Relaxed surfaces of Ta3Zn2N (P4132)

Miller indices refer to the conventional cell with roughly a = 7.0 Å. A slab's termination, or an adsorbate's site, needn't be the most stable one. Unless it was free, the lattice is the bulk crystal's, which may come from another functional.

A (210) slab (16 N, 48 Ta and 32 Zn atoms), relaxed in r2SCAN with the first 35 atoms held:
96
Lattice="6.9492 0 0 0 15.5388 0 0 0 27.7745" pbc="T T F"
Zn 2.233 4.773 11.668
Zn 0.496 2.886 11.778
Ta 5.512 0.643 12.01
Zn 2.979 14.874 12.445
Ta 3.175 2.211 12.533
Ta 6.081 11.252 12.533
Ta 0.3 13.865 12.533
Ta 6.649 5.559 12.801
Ta 3.774 9.444 12.801
Ta 2.606 12.056 12.801
Zn 6.453 8.435 12.889
Ta 2.037 7.127 13.324
Zn 3.97 4.883 13.556
Zn 5.708 2.996 13.666
Ta 0.869 0.911 13.818
N 4.343 11.266 13.832
N 6.081 15.15 13.832
Zn 1.241 9.879 14.109
Ta 4.912 13.342 14.101
Ta 1.437 3.751 14.341
Zn 4.716 7.214 14.332
Ta 4.343 0.643 14.623
N 2.606 1.942 14.609
N 0.869 5.827 14.609
Zn 2.233 14.097 14.776
Zn 0.496 12.209 14.886
Ta 5.512 9.966 15.118
Ta 6.081 5.036 15.64
Ta 0.3 7.649 15.64
Zn 2.979 8.658 15.553
Ta 3.175 11.534 15.64
Ta 3.774 3.228 15.909
Ta 2.606 5.841 15.909
Ta 6.649 14.882 15.909
Zn 6.453 2.219 15.996
Zn 5.776 15.344 7.609
N 5.964 11.975 7.683
Ta 0.668 13.225 7.731
Ta 5.045 10.232 8.028
Ta 1.335 0.556 8.308
Zn 4.726 4.3 8.283
N 2.523 14.372 8.266
Zn 2.318 10.955 8.446
Ta 4.205 13.093 8.391
N 0.885 2.597 8.628
Zn 0.472 9.035 8.757
Ta 5.48 6.953 8.934
Ta 5.993 1.963 9.345
Zn 2.878 5.651 9.298
Ta 0.298 4.507 9.464
Ta 3.248 8.507 9.508
Ta 3.736 0.09 9.641
Ta 2.695 2.773 9.595
Ta 6.578 11.782 9.776
Zn 6.45 14.647 9.882
Ta 1.986 13.353 10.187
Zn 3.945 11.121 10.451
Zn 5.706 9.219 10.609
N 4.322 1.92 10.715
N 6.076 5.837 10.691
Ta 0.894 7.104 10.69
Zn 1.258 0.561 11.044
Ta 4.936 3.994 11.013
Ta 1.449 9.954 11.226
Zn 4.682 13.433 11.214
Ta 4.366 6.857 11.522
N 2.621 8.142 11.516
N 0.89 12.033 11.502
Ta 2.062 0.922 16.445
Zn 3.965 14.24 16.636
Zn 5.709 12.347 16.79
N 4.353 5.069 16.941
N 6.087 8.939 16.926
Ta 0.876 10.23 16.893
Zn 1.218 3.651 17.225
Ta 4.92 7.125 17.266
Ta 1.468 13.124 17.433
Zn 4.779 1.041 17.474
N 2.588 11.237 17.69
N 0.887 15.144 17.722
Ta 4.373 9.962 17.761
Zn 2.187 7.855 17.851
Zn 0.473 5.985 17.994
Ta 5.514 3.849 18.183
Ta 0.324 1.386 18.611
Ta 3.103 5.183 18.582
Zn 3.018 2.433 18.692
Ta 6.713 8.592 18.875
Ta 3.752 12.515 18.941
Ta 6.093 14.398 18.888
Zn 6.355 11.426 19.133
Ta 2.588 15.166 19.058
Ta 1.943 10.287 19.437
Zn 3.871 8.052 19.608
N 4.277 14.337 19.702
Zn 1.179 12.9 20.144
